Relaxed point defects in SrGe2O5 (Cmce)

Each is one defect in a periodic cell, named by the atoms that it adds and removes. Nearby atoms may have rearranged, and its site needn't be the most stable one. Unless it was free, the lattice is the bulk crystal's, which may come from another functional.

One interstitial Ge atom (Ge25O60Sr12, charge +4), loosely relaxed in r2SCAN:
97
Lattice="-8.1941 -4.8626 0 8.1941 -4.8626 0 0 0 13.7671" pbc="T T T"
Sr 0.216 -7.959 0.815
O 4.028 -5.818 0.95
O -1.449 -5.786 1.13
O -4.103 -5.74 1.136
O 1.393 -5.732 1.144
O 2.701 -8.105 1.24
O 6.732 -5.421 1.203
O 5.48 -3.318 1.25
Sr -2.805 -3.208 1.221
Sr 2.769 -3.379 1.269
O -0.022 -3.205 1.291
O 1.257 -0.924 1.291
Ge -0.043 -4.924 1.848
Ge -5.487 -4.895 1.913
Ge -2.817 -6.441 2.319
Ge 2.728 -6.534 2.369
Ge 0.061 -1.778 2.521
Ge 6.338 -4.279 2.622
O -1.42 -7.423 3.245
O -2.772 -4.875 3.22
O 2.684 -4.921 3.221
O -4.133 -7.26 3.322
O 1.305 -7.317 3.312
O 8.021 -4.91 3.299
O -1.471 -2.361 3.288
O 4.065 -7.288 3.38
O -0.121 -4.947 3.59
O 1.301 -2.472 3.597
O -5.577 -4.92 3.654
O 5.293 -4.82 3.872
Ge 0.056 -6.581 4.408
Ge -2.778 -1.721 4.424
Ge 2.77 -1.717 4.461
Ge 2.783 -4.952 4.969
Ge -2.704 -4.949 4.963
Ge 0.023 -0.108 5.109
O -0.015 -8.117 5.554
O -1.325 -5.898 5.611
O 1.323 -5.792 5.637
O -2.688 -3.272 5.553
O 2.809 -3.272 5.578
O 4.103 -5.918 5.711
O -4.118 -5.805 5.666
Sr -5.441 -3.32 5.721
O -1.372 -1.032 5.704
O 1.451 -0.939 5.75
Sr 0.055 -3.331 5.799
Sr -2.753 -8.088 5.941
Sr -2.752 -1.635 7.819
O 1.455 -8.789 8.004
Sr -5.439 -6.406 8.032
Sr 0.059 -6.389 7.952
O 4.106 -3.811 8.048
O -1.367 -8.689 8.066
O -4.115 -3.916 8.095
O 1.329 -3.927 8.129
O -1.321 -3.828 8.146
O -2.684 -6.453 8.206
O 2.81 -6.452 8.183
O -0.009 -1.607 8.213
Ge 0.029 -9.615 8.656
Ge -2.701 -4.775 8.793
Ge 2.786 -4.774 8.796
Ge -2.78 -8.002 9.337
Ge 2.768 -8.008 9.296
Ge 0.058 -3.145 9.353
O 5.291 -4.903 9.893
O 1.288 -7.255 10.147
O -5.584 -4.805 10.105
O -0.124 -4.779 10.172
O -4.147 -2.468 10.449
O 4.054 -2.436 10.37
O -1.482 -7.368 10.486
O -2.775 -4.848 10.538
O 2.68 -4.806 10.543
O 8.02 -4.815 10.467
O 1.292 -2.414 10.47
O -1.431 -2.298 10.507
Ge 6.337 -5.444 11.143
Ge 0.059 -7.942 11.239
Ge -2.819 -3.283 11.441
Ge 2.732 -3.193 11.4
Ge -5.484 -4.828 11.846
Ge -0.04 -4.799 11.914
O 1.265 -8.787 12.465
Sr -2.806 -6.509 12.544
O -0.022 -6.517 12.47
Sr 2.768 -6.351 12.503
O 5.475 -6.404 12.512
O 2.701 -1.616 12.52
O 6.734 -4.308 12.568
O -4.097 -3.993 12.627
O 1.397 -4 12.627
O -1.446 -3.93 12.626
O 4.031 -3.894 12.807
Sr 0.219 -1.767 12.945
Ge 5.28 -4.861 13.763

One interstitial Ge atom (Ge25O60Sr12, charge +2), loosely relaxed in r2SCAN:
97
Lattice="-8.1941 -4.8626 0 8.1941 -4.8626 0 0 0 13.7671" pbc="T T T"
Sr 2.981 -3.018 0.357
Sr -2.79 -3.288 1.048
Sr -0.021 -8.128 1.058
O 6.837 -5.651 1.149
O -1.434 -5.815 1.168
O 1.401 -5.829 1.194
O -4.082 -5.747 1.18
O -0.173 -3.186 1.232
O 3.983 -5.783 1.314
O -5.483 -3.267 1.328
O 5.367 -3.211 1.299
O 1.327 -1.034 1.28
Ge -0.016 -4.892 1.786
Ge 5.41 -4.888 1.936
Ge -5.498 -4.937 1.956
Ge -2.763 -6.517 2.378
Ge -0.163 -1.643 2.387
Ge 2.669 -6.618 2.497
Ge 2.232 -3.508 2.84
O -2.874 -4.9 3.227
O 8.143 -4.891 3.244
O -1.56 -2.403 3.287
O 1.223 -7.303 3.391
O 3.772 -2.433 3.429
O -1.552 -7.248 3.531
O 3.948 -7.283 3.624
O -0.01 -4.859 3.556
O 2.712 -5.04 3.665
O -5.56 -4.856 3.699
O 5.377 -4.852 3.683
O 1.146 -2.361 3.799
Ge -0.068 -6.518 4.419
Ge -2.776 -1.671 4.46
Ge -5.501 -6.39 4.679
Ge -2.719 -4.869 4.966
Ge -0.014 -0.016 4.993
Ge 2.735 -4.948 5.431
O -0.075 -8.062 5.581
O -2.724 -3.213 5.6
O -1.376 -0.976 5.64
O -4.082 -5.787 5.718
O -1.292 -5.682 5.67
Sr -2.697 -8.122 5.815
Sr 2.708 -8.117 5.834
O 1.26 -5.845 5.799
O -6.771 -5.622 5.826
O 2.698 -3.185 5.757
O 4.233 -5.758 5.885
Sr -0.071 -3.264 5.909
O -1.399 -8.842 8.007
Sr 0.005 -6.461 8.024
Sr 5.489 -6.457 8.034
O -4.157 -3.989 8.01
O 1.303 -4.013 8.011
O 1.393 -8.749 8.088
O -2.677 -6.507 8.103
O 2.74 -6.515 8.118
Sr -5.438 -6.437 8.068
O -1.337 -3.904 8.076
O 4.139 -3.93 8.05
O -0.004 -1.646 8.126
Ge 0.013 -9.689 8.737
Ge -2.736 -4.825 8.713
Ge 2.736 -4.834 8.712
Ge -2.668 -8.059 9.254
Ge 2.773 -8.031 9.292
Ge 0.019 -3.19 9.285
O 5.546 -4.861 10.049
O 0.05 -4.851 10.083
O -5.404 -4.82 10.086
O 1.463 -2.425 10.141
O -1.277 -7.312 10.239
O -3.982 -2.431 10.204
O -3.997 -7.281 10.264
O 1.496 -7.302 10.414
O 2.776 -4.859 10.448
O -1.242 -2.441 10.399
O -8.13 -4.844 10.488
O -2.684 -4.833 10.46
Ge 2.781 -3.173 11.136
Ge 0.055 -8.047 11.296
Ge -2.689 -3.18 11.282
Ge 5.55 -4.856 11.786
Ge -5.457 -4.754 11.822
Ge 0.018 -4.816 11.823
O -5.424 -6.462 12.309
Sr -2.63 -6.411 12.399
O 4.114 -4.004 12.399
O 1.423 -3.887 12.442
O -1.3 -8.781 12.516
O 0.033 -6.49 12.458
O -4.051 -3.888 12.517
O -2.69 -1.645 12.463
O 1.314 -8.854 12.596
Sr 2.752 -6.427 12.594
O -1.416 -4.016 12.551
Sr 0.004 -1.581 12.576

One interstitial Ge atom (Ge25O60Sr12, charge +3, atomic moments summing to 0.9 μB), loosely relaxed in r2SCAN:
97
Lattice="-8.1941 -4.8626 0 8.1941 -4.8626 0 0 0 13.7671" pbc="T T T"
Sr 0.206 -7.968 0.772
O 3.951 -5.851 0.971
O -1.448 -5.78 1.153
O -4.091 -5.744 1.155
O 1.365 -5.74 1.154
Sr -2.797 -3.19 1.234
O 2.694 -8.104 1.251
Sr 2.744 -3.336 1.316
O 5.525 -3.28 1.33
O -0.046 -3.197 1.312
O 1.303 -0.921 1.296
O 6.909 -5.503 1.372
Ge -5.471 -4.886 1.923
Ge -0.05 -4.912 1.863
Ge -2.811 -6.449 2.339
Ge 2.72 -6.526 2.373
Ge 0.011 -1.709 2.504
Ge 6.411 -4.261 2.667
O -2.743 -4.874 3.24
O 2.693 -4.904 3.233
O -1.399 -7.409 3.312
O 1.33 -7.305 3.364
O 4.079 -7.272 3.379
O -4.124 -7.247 3.377
O 8.072 -4.862 3.39
O -1.419 -2.385 3.424
O -0.088 -4.935 3.608
O 1.305 -2.422 3.553
O -5.531 -4.888 3.668
O 5.319 -4.818 3.871
Ge 0.057 -6.565 4.437
Ge -2.788 -1.706 4.444
Ge 2.752 -1.692 4.468
Ge -2.731 -4.934 4.986
Ge 2.753 -4.928 4.979
Ge 0.004 -0.076 5.18
O -0.006 -8.079 5.612
O -1.339 -5.869 5.628
O -2.734 -3.258 5.588
O 2.765 -3.25 5.589
O 4.087 -5.885 5.711
O -4.138 -5.795 5.692
O 1.312 -5.774 5.665
Sr -5.459 -3.293 5.725
Sr 0.018 -3.306 5.76
O -1.403 -0.988 5.761
O 1.442 -0.931 5.76
Sr 5.416 -3.226 5.919
Sr 5.416 -6.496 7.843
O 1.446 -8.799 7.994
O -1.399 -8.73 8.011
Sr -5.458 -6.432 8.03
Sr 0.019 -6.416 7.994
O 4.09 -3.845 8.047
O -4.135 -3.924 8.073
O -1.335 -3.859 8.129
O 1.317 -3.941 8.102
O -2.733 -6.467 8.174
O 2.765 -6.473 8.173
O -0.003 -1.643 8.153
Ge 0.008 -9.646 8.584
Ge -2.728 -4.79 8.773
Ge 2.755 -4.795 8.784
Ge -2.791 -8.018 9.319
Ge 2.748 -8.032 9.291
Ge 0.055 -3.158 9.325
O 5.313 -4.905 9.896
O -5.539 -4.837 10.091
O 1.288 -7.305 10.191
O -0.092 -4.791 10.151
O -1.436 -7.341 10.357
O 8.068 -4.861 10.375
O -4.142 -2.48 10.398
O 1.313 -2.421 10.418
O 4.065 -2.45 10.37
O -1.413 -2.315 10.435
O -2.747 -4.848 10.518
O 2.689 -4.82 10.53
Ge 6.407 -5.465 11.095
Ge 0.008 -8.014 11.258
Ge -2.815 -3.274 11.422
Ge 2.717 -3.198 11.391
Ge -5.471 -4.837 11.836
Ge -0.049 -4.813 11.897
O -0.047 -6.527 12.449
O 5.52 -6.448 12.429
O 6.909 -4.234 12.4
O 1.309 -8.79 12.459
Sr -2.8 -6.527 12.529
Sr 2.741 -6.388 12.452
O 2.691 -1.619 12.51
O -4.086 -3.992 12.608
O 1.37 -3.996 12.612
O -1.445 -3.938 12.601
O 3.957 -3.866 12.785
Sr 0.206 -1.761 12.988
Ge 5.165 -4.86 13.762

One interstitial Ge atom (Ge25O60Sr12, charge +1, atomic moments summing to 0.8 μB), loosely relaxed in r2SCAN:
97
Lattice="-8.1941 -4.8626 0 8.1941 -4.8626 0 0 0 13.7671" pbc="T T T"
Sr 2.789 -3.136 0.315
Sr 0.001 -8.144 1.111
O -1.441 -5.757 1.149
Sr -2.773 -3.289 1.115
O -4.1 -5.843 1.207
O 1.331 -1.001 1.222
O -1.344 -0.885 1.158
O 1.427 -5.8 1.275
O 3.969 -5.755 1.285
O -5.485 -3.267 1.333
O 0.013 -3.226 1.254
O 5.369 -3.228 1.263
Ge -5.484 -4.948 1.931
Ge -0.018 -4.913 1.857
Ge 5.433 -4.909 1.882
Ge -2.737 -6.553 2.386
Ge -0.057 -1.688 2.393
Ge 2.707 -6.599 2.537
Ge 2.627 -3.535 2.938
O -2.806 -4.919 3.217
O 0.027 -0.05 3.22
O -1.384 -7.281 3.372
O -1.408 -2.426 3.368
O 1.334 -7.319 3.494
O -4.094 -2.445 3.471
O 0.007 -4.868 3.609
O 5.443 -4.867 3.631
O 4.029 -2.405 3.634
O -5.48 -4.866 3.675
O 1.316 -2.382 3.695
O 2.722 -5.068 3.864
Ge -0.035 -6.528 4.445
Ge -2.731 -1.669 4.449
Ge -5.481 -6.355 4.715
Ge -2.736 -4.871 4.962
Ge 8.169 -4.871 4.969
O -0.118 -8.078 5.574
O -1.378 -5.792 5.64
O -2.671 -3.222 5.581
O -1.366 -0.956 5.646
Ge 2.717 -4.948 5.715
Sr 2.715 -8.107 5.823
O 1.147 -5.868 5.826
O 4.29 -5.867 5.826
O -6.788 -5.585 5.798
O -4.139 -5.639 5.786
Sr -0.06 -3.278 5.806
Sr 5.482 -3.258 5.779
O 2.7 -3.075 5.75
O -1.381 -8.76 8.034
Sr -0.022 -6.459 8.026
Sr 5.474 -6.457 8.015
O -1.357 -3.9 8.038
O 1.241 -3.895 8
O 4.207 -3.891 7.991
O 1.405 -8.782 8.082
O -2.675 -6.472 8.116
O 2.73 -6.55 8.116
Sr -5.472 -6.394 8.053
O -4.151 -3.926 8.074
O -0.055 -1.609 8.123
Ge 2.726 -4.792 8.507
Ge -0.006 -9.664 8.738
Ge -2.739 -4.803 8.73
Ge -2.705 -8.03 9.253
Ge 2.728 -8.016 9.319
Ge -0.035 -3.167 9.265
O -0.041 -4.844 10.048
O 5.501 -4.847 10.031
O -5.468 -4.805 10.114
O -4.088 -7.246 10.196
O 1.345 -2.391 10.214
O -1.386 -7.301 10.34
O 2.726 -4.818 10.266
O -1.357 -2.433 10.333
O 1.373 -7.28 10.352
O 4.08 -7.281 10.357
O 0 -9.694 10.491
O -2.744 -4.826 10.481
Ge 2.733 -3.196 11.066
Ge 0.005 -8.047 11.314
Ge -2.733 -3.181 11.308
Ge 5.529 -4.856 11.769
Ge -0.039 -4.847 11.786
Ge -5.462 -4.771 11.85
O 4.072 -3.995 12.334
O 2.732 -1.622 12.315
O 1.415 -3.989 12.365
O -0.009 -6.497 12.475
Sr -2.695 -6.431 12.465
Sr 2.735 -6.427 12.506
O -1.411 -3.969 12.544
O -2.715 -1.636 12.472
Sr -0.018 -1.585 12.514
O -1.315 -8.828 12.551
O 1.313 -8.818 12.582
O -4.041 -3.953 12.579

O in place of one Sr atom (Ge24O61Sr11, charge -2), loosely relaxed in r2SCAN:
96
Lattice="-8.1941 -4.8626 0 8.1941 -4.8626 0 0 0 13.7671" pbc="T T T"
O -4.15 -5.693 1.14
O 1.668 -5.519 1.078
Sr -2.661 -3.306 1.114
Sr 2.7 -3.258 1.118
O -1.305 -0.985 1.142
O -1.608 -5.641 1.18
O -2.795 -8.028 1.306
O 2.845 -8.021 1.267
O 4.215 -5.789 1.258
O 0.011 -3.355 1.339
O 1.343 -1.072 1.251
Ge 0.023 -5.2 1.828
Ge -5.58 -4.828 1.852
Ge 5.626 -4.828 1.887
O 0.13 -7.146 2.121
Ge 2.8 -6.443 2.328
Ge -2.859 -6.462 2.405
Ge -0.053 -1.748 2.425
O 1.132 -7.223 3.198
O -2.946 -4.786 3.227
O -0.109 -0.065 3.237
O 2.662 -4.85 3.26
O -1.537 -2.443 3.332
O 3.865 -2.379 3.269
O 3.855 -7.208 3.636
O -0.089 -4.909 3.603
O 5.422 -4.861 3.643
O -5.624 -4.837 3.617
O 1.16 -2.414 3.659
O -1.819 -7.008 3.868
Ge -2.785 -1.688 4.426
Ge 2.656 -1.655 4.412
Ge -0.137 -6.497 4.489
Ge -2.69 -4.969 4.946
Ge 2.732 -4.92 4.996
Ge -0.013 -0.066 4.966
O -0.056 -8.087 5.55
O 1.379 -5.932 5.608
O -4.119 -5.843 5.626
O -2.773 -3.253 5.577
O 2.704 -3.232 5.609
Sr -0.035 -3.276 5.732
O -1.387 -1 5.665
O -6.758 -5.676 5.753
O 4.177 -5.686 5.756
O -1.231 -5.59 5.836
Sr -5.419 -3.33 5.77
Sr 5.399 -3.324 5.804
Sr -5.453 -6.464 7.929
Sr 5.474 -6.469 7.947
Sr 0.024 -6.462 7.99
O -4.176 -4.063 7.981
O 1.281 -4.079 7.971
O 6.749 -4.059 7.986
O 1.378 -8.754 8.098
O -1.365 -3.866 8.121
O 4.1 -3.88 8.119
O 0.024 -1.658 8.142
O -2.714 -6.524 8.153
O 2.762 -6.523 8.15
Ge -0.008 -9.695 8.757
Ge -2.74 -4.832 8.758
Ge 2.716 -4.833 8.762
Ge -2.666 -8.072 9.32
Ge -5.4 -3.211 9.308
Ge 0.064 -3.197 9.305
O -1.131 -7.389 10.099
O -5.346 -4.897 10.071
O 0.104 -4.873 10.079
O 5.546 -4.903 10.07
O -3.86 -2.529 10.089
O 1.623 -2.523 10.057
O -3.872 -7.368 10.506
O 1.562 -7.355 10.458
O -8.078 -4.897 10.492
O -2.61 -4.899 10.5
O 2.835 -4.902 10.505
O -1.141 -2.483 10.49
Ge 0.069 -8.096 11.336
Ge -2.651 -3.226 11.308
Ge 2.796 -3.225 11.308
Ge -5.434 -4.868 11.823
Ge 5.43 -4.865 11.822
Ge -0.007 -4.822 11.83
O -1.365 -8.804 12.445
O 0.008 -6.504 12.423
O -2.738 -1.679 12.439
O 2.748 -1.68 12.443
O -4.06 -3.919 12.474
O 1.371 -3.869 12.462
O 1.341 -8.925 12.561
O 4.017 -4.069 12.603
O -1.428 -4.033 12.591
Sr -2.646 -6.545 12.799
Sr 2.669 -6.543 12.758
Sr 0.003 -1.496 12.79

O in place of one Sr atom (Ge24O61Sr11, charge -4), loosely relaxed in r2SCAN:
96
Lattice="-8.1941 -4.8626 0 8.1941 -4.8626 0 0 0 13.7671" pbc="T T T"
O 0.105 -8.682 1.08
O -3.84 -5.965 1.064
O 1.62 -5.676 1.149
O -1.348 -5.8 1.183
O 4.176 -5.828 1.22
Sr -2.946 -3.579 1.226
Sr 2.836 -3.136 1.169
O 5.42 -3.347 1.278
O -1.408 -1.361 1.344
O 0.093 -3.374 1.35
O -5.398 -3.218 1.355
O 1.391 -1.168 1.486
Ge 0.107 -5.081 1.821
Ge 5.657 -4.966 1.872
Ge -6.771 -4.233 2.136
Ge -2.733 -6.601 2.345
Ge 2.836 -6.543 2.374
Ge 0.01 -1.918 2.522
O -2.746 -4.945 3.265
O 2.762 -4.933 3.275
O 1.373 -7.37 3.378
O 4.057 -2.422 3.44
O -0.052 -0.196 3.373
O -4.099 -2.45 3.531
O -1.51 -7.322 3.573
O 0.039 -5.017 3.582
O 5.505 -4.959 3.635
O -5.694 -4.802 3.623
O -1.3 -2.567 3.672
O 1.304 -2.566 3.677
Ge -5.486 -6.466 4.338
Ge -0.027 -6.641 4.377
Ge -2.715 -1.723 4.475
Ge -2.703 -4.923 4.991
Ge 2.749 -4.918 5.012
Ge 0.013 -0.128 5.114
O 0.028 -8.127 5.599
O 2.796 -3.254 5.641
Sr 5.422 -3.293 5.618
O 1.345 -5.85 5.659
O -1.282 -5.764 5.707
O 4.168 -5.779 5.716
O -4.169 -5.735 5.651
Sr 0.047 -3.362 5.731
Sr -5.436 -3.303 5.66
O -2.755 -3.26 5.669
O 1.417 -0.978 5.798
O -1.444 -0.91 5.792
O -1.368 -8.74 8.019
Sr -5.452 -6.454 7.957
Sr 0.005 -6.413 7.958
Sr 5.479 -6.419 7.956
O -6.713 -3.998 7.958
O -1.261 -4.002 8.005
O 1.337 -3.945 8.027
O 4.17 -3.937 8
O 2.797 -6.465 8.119
O -2.759 -6.448 8.109
O -4.069 -3.84 8.073
O -0.014 -1.612 8.118
Ge 0.039 -9.638 8.707
Ge 2.76 -4.784 8.736
Ge -2.696 -4.776 8.763
Ge -2.74 -7.997 9.266
Ge 2.742 -8.011 9.276
Ge -0.017 -3.134 9.292
O 1.235 -7.285 10.036
O -5.456 -4.839 10.022
O 5.421 -4.823 10.022
O -0.029 -4.771 10.104
O -1.524 -2.448 10.112
O 1.356 -2.409 10.245
O 4.024 -2.434 10.193
O -1.4 -7.245 10.256
O -0.03 -9.663 10.441
O 3.973 -7.306 10.444
O -2.773 -4.823 10.502
O 2.698 -4.818 10.475
Ge 0.007 -7.978 11.24
Ge -2.719 -3.151 11.336
Ge 2.704 -3.142 11.297
Ge -5.354 -4.802 11.774
Ge 5.449 -4.802 11.773
Ge 0.032 -4.717 11.856
O 1.455 -8.683 12.333
O -1.349 -8.759 12.422
O -5.47 -6.455 12.42
O 0.068 -6.427 12.356
O 5.488 -6.449 12.429
O -1.393 -3.888 12.528
O 1.461 -3.911 12.549
O 4.07 -3.9 12.486
O -3.988 -3.963 12.576
Sr 2.696 -6.512 12.843
Sr -2.569 -6.538 12.856
Sr 0.082 -0.937 13.217

O in place of one Sr atom (Ge24O61Sr11, charge -1, atomic moments summing to 0.9 μB), loosely relaxed in r2SCAN:
96
Lattice="-8.1941 -4.8626 0 8.1941 -4.8626 0 0 0 13.7671" pbc="T T T"
O 1.549 -5.644 1.124
Sr -2.669 -3.305 1.082
Sr 2.748 -3.249 1.09
O -4.076 -5.674 1.166
O -1.475 -5.707 1.235
O 4.2 -5.729 1.216
O -5.243 -3.152 1.25
O -1.291 -0.972 1.166
O -2.806 -8.013 1.281
O 0.018 -3.258 1.293
O 1.369 -1.042 1.25
Ge 0.033 -4.974 1.819
Ge -5.537 -4.821 1.832
Ge 5.633 -4.807 1.866
O 0.446 -7.848 2.125
Ge 2.872 -6.453 2.302
Ge -2.8 -6.491 2.436
Ge -0.032 -1.692 2.443
O 1.112 -7.311 3.168
O 2.639 -4.89 3.231
O -2.836 -4.834 3.27
O 3.928 -2.382 3.319
O -0.111 -0.072 3.303
O -1.485 -2.437 3.385
O 3.898 -7.221 3.609
O -0.042 -4.935 3.579
O 5.404 -4.862 3.613
O -5.59 -4.826 3.602
O 1.207 -2.427 3.596
O -1.663 -7.197 3.717
Ge -2.782 -1.655 4.425
Ge 2.661 -1.641 4.398
Ge -0.18 -6.502 4.495
Ge -2.767 -4.877 5.004
Ge 2.716 -4.909 4.971
Ge -0.033 -0.057 5.032
O -0.028 -8.074 5.589
O 1.352 -5.932 5.558
O -4.158 -5.811 5.647
O -2.806 -3.194 5.616
O 2.681 -3.228 5.587
O -6.772 -5.701 5.741
O 4.159 -5.666 5.724
Sr -0.035 -3.252 5.746
O -1.431 -0.961 5.693
O -1.293 -5.603 5.775
Sr -5.469 -3.297 5.84
Sr 5.375 -3.296 5.782
Sr -5.471 -6.448 7.964
Sr 0 -6.45 8.025
Sr 5.457 -6.445 7.974
O -4.199 -4.052 7.989
O 1.252 -4.075 7.968
O 6.723 -4.051 7.985
O 1.36 -8.751 8.098
O -2.728 -6.508 8.15
O 2.742 -6.511 8.14
O -1.385 -3.86 8.114
O 4.079 -3.865 8.11
O 0.006 -1.644 8.143
Ge -0.034 -9.679 8.758
Ge -2.762 -4.818 8.762
Ge 2.695 -4.818 8.751
Ge -2.686 -8.063 9.319
Ge 2.777 -8.066 9.316
Ge 0.043 -3.186 9.308
O -1.152 -7.382 10.103
O -5.355 -4.886 10.076
O 0.086 -4.856 10.083
O 5.53 -4.888 10.073
O -3.889 -2.512 10.106
O 1.595 -2.512 10.074
O -3.888 -7.359 10.51
O 1.539 -7.346 10.455
O -8.092 -4.882 10.492
O -2.624 -4.883 10.5
O 2.816 -4.886 10.493
O -1.16 -2.479 10.503
Ge 0.053 -8.091 11.338
Ge -2.671 -3.22 11.312
Ge 2.783 -3.221 11.308
Ge -5.445 -4.865 11.828
Ge 5.415 -4.859 11.825
Ge -0.023 -4.815 11.831
O -0.001 -6.498 12.42
O -1.381 -8.804 12.455
O -4.073 -3.917 12.481
O 1.358 -3.875 12.479
O -2.746 -1.672 12.452
O 2.746 -1.676 12.456
O 1.329 -8.926 12.564
O -1.451 -4.051 12.607
O 3.991 -4.078 12.599
Sr 2.66 -6.535 12.707
Sr -2.637 -6.532 12.781
Sr 0.004 -1.475 12.755

O in place of one Ge atom (Ge23O61Sr12, charge -2), loosely relaxed in r2SCAN:
96
Lattice="-8.1941 -4.8626 0 8.1941 -4.8626 0 0 0 13.7671" pbc="T T T"
Sr 0.072 -8.105 1.092
O 4.065 -5.666 1.141
O -1.411 -5.636 1.146
Sr 2.799 -3.251 1.122
Sr -2.663 -3.238 1.118
O 1.323 -0.79 1.136
O 1.421 -5.821 1.245
O -1.314 -0.961 1.247
O -2.687 -8.037 1.274
O 2.779 -8.04 1.283
O -4.052 -5.837 1.26
O 0.03 -3.172 1.299
Ge -5.432 -4.869 1.867
Ge 0.039 -4.867 1.871
Ge 5.501 -4.863 1.865
Ge -2.646 -6.501 2.459
Ge 2.816 -6.508 2.455
Ge 0.088 -1.636 2.46
O -1.133 -7.228 3.212
O -8.087 -4.828 3.24
O -2.63 -4.827 3.244
O 2.836 -4.837 3.239
O 1.603 -2.36 3.231
O -3.871 -2.356 3.265
O -3.885 -7.235 3.604
O 1.562 -7.248 3.575
O -5.351 -4.829 3.61
O 0.114 -4.839 3.616
O 5.57 -4.816 3.609
O -1.149 -2.353 3.617
Ge -5.387 -6.49 4.426
Ge 0.073 -6.511 4.412
Ge -2.644 -1.61 4.434
Ge 0.013 -9.713 4.997
Ge -2.712 -4.858 4.999
Ge 2.747 -4.859 4.994
O -0.031 -8.031 5.566
O -1.343 -5.85 5.571
O 4.147 -5.791 5.602
O -2.675 -3.167 5.584
O 2.742 -3.173 5.571
O 1.39 -0.96 5.575
O -4.153 -5.66 5.715
O 1.328 -5.696 5.701
O 6.754 -5.604 5.722
Sr -2.759 -8.069 5.828
Sr 0.027 -3.298 5.849
Sr -5.354 -3.215 5.777
O 1.67 -8.618 7.716
Sr 0.169 -6.57 7.924
O -1.237 -4.335 7.873
O 4.253 -4.024 7.881
Sr -5.823 -6.224 7.953
O 0.017 -2.054 7.969
Sr -2.533 -1.528 7.95
O 1.479 -4.143 8.226
O -3.983 -3.909 8.222
O -2.742 -6.501 8.297
O 3.032 -6.45 8.388
O -1.28 -8.6 8.489
Ge -2.616 -4.786 8.947
Ge 2.967 -4.775 9.013
O 7.582 -4.881 9.122
Ge -0.044 -3.426 9.111
Ge 2.622 -8.138 9.167
Ge 5.24 -3.174 9.276
O -1.872 -2.885 9.862
O 3.481 -2.771 9.875
O 1.041 -7.434 10.04
O -5.818 -4.958 10.017
O -0.342 -5.047 10.042
O 4.995 -4.939 10.01
O 7.596 -4.82 10.565
O -3.054 -5.012 10.691
O 2.407 -4.947 10.739
O 0.81 -2.876 10.739
O -2.024 -7.664 10.84
O -4.578 -2.886 10.788
Ge 0.028 -8.004 11.388
Ge -2.765 -3.228 11.41
Ge 2.666 -3.21 11.459
Ge -5.239 -4.64 11.66
Ge 0.192 -4.636 11.693
Ge 5.663 -4.611 11.663
O -5.39 -6.393 12.335
O 5.581 -6.381 12.296
O 1.449 -8.757 12.433
O 0.061 -6.385 12.384
O -1.27 -3.827 12.462
O 4.186 -3.836 12.477
O -1.114 -8.881 12.743
Sr 2.82 -6.381 12.731
Sr 0.082 -1.507 12.735
Sr -2.666 -6.35 12.798
O -3.9 -4.013 12.816
O 1.519 -3.955 12.826

O in place of one Ge atom (Ge23O61Sr12, charge -4), loosely relaxed in r2SCAN:
96
Lattice="-8.1941 -4.8626 0 8.1941 -4.8626 0 0 0 13.7671" pbc="T T T"
Sr 0.003 -8.122 1.048
O -1.442 -5.72 1.115
O 1.423 -5.748 1.133
Sr -2.723 -3.266 1.08
Sr 2.724 -3.271 1.075
O 1.285 -0.844 1.138
O -4.097 -5.832 1.183
O 4.077 -5.805 1.163
O -5.405 -3.214 1.249
O 5.406 -3.214 1.25
O -1.302 -0.874 1.154
O 0.002 -3.205 1.25
Ge -0.006 -4.904 1.828
Ge 5.468 -4.896 1.849
Ge -5.476 -4.896 1.852
Ge -2.742 -6.543 2.412
Ge 2.753 -6.545 2.413
Ge 0.007 -1.655 2.423
O -2.728 -4.861 3.173
O 2.748 -4.863 3.175
O 0.008 -0.012 3.238
O -1.291 -7.275 3.253
O 1.344 -7.286 3.309
O 1.439 -2.387 3.31
O 4.111 -7.247 3.442
O -1.376 -2.397 3.369
O -4.053 -7.243 3.499
O 0.013 -4.883 3.57
O 5.481 -4.85 3.585
O -5.46 -4.847 3.588
Ge 0.007 -6.567 4.368
Ge -2.697 -1.63 4.434
Ge 2.711 -1.628 4.434
Ge -2.75 -4.88 4.927
Ge 2.742 -4.879 4.929
Ge -0.003 -0.014 4.995
O -0.002 -8.054 5.54
O -2.667 -3.209 5.54
O 2.661 -3.208 5.537
O -1.369 -5.831 5.556
O 1.357 -5.814 5.574
O 4.173 -5.681 5.636
O -1.411 -0.886 5.648
O 1.395 -0.912 5.633
O -4.184 -5.661 5.652
Sr -0.005 -3.464 5.891
Sr -5.287 -3.152 5.941
Sr 5.28 -3.153 5.946
O -0.004 -2.229 7.826
O 1.778 -8.551 7.881
O -1.778 -8.54 7.888
Sr -0.001 -6.879 8.12
O -1.227 -4.442 8.059
O 1.225 -4.428 8.067
O -3.167 -6.431 8.223
O 3.156 -6.435 8.228
Sr -6.069 -6.09 8.234
Sr 6.063 -6.08 8.22
O -3.876 -3.698 8.191
O 3.875 -3.707 8.179
Ge -2.739 -4.858 8.829
Ge 2.736 -4.86 8.83
Ge -0.008 -3.407 9.182
Ge -2.844 -7.983 9.259
Ge 2.832 -7.989 9.262
O -0.003 -0.29 9.384
O -0.011 -4.927 10.224
O -5.417 -4.787 10.175
O 5.391 -4.784 10.168
O -1.396 -2.584 10.22
O -1.389 -7.312 10.292
O 1.366 -7.312 10.273
O 1.355 -2.581 10.26
O -4.014 -7.318 10.578
O 3.982 -7.336 10.607
O -2.729 -4.877 10.597
O 2.711 -4.874 10.596
O -0.03 -0.093 10.807
Ge -0.002 -8.041 11.248
Ge -2.716 -3.198 11.332
Ge 2.712 -3.197 11.334
Ge -5.452 -4.78 11.909
Ge 0.004 -4.813 11.932
Ge 5.47 -4.783 11.901
O 0 -6.506 12.51
O -2.64 -1.624 12.498
O 2.64 -1.624 12.504
O -1.372 -8.72 12.638
O 1.383 -8.711 12.625
Sr -2.734 -6.453 12.557
Sr 2.736 -6.441 12.569
O -1.382 -3.901 12.623
O 1.4 -3.926 12.639
Sr 0.006 -1.632 12.624
O -3.989 -4.05 12.685
O 4.008 -4.031 12.667
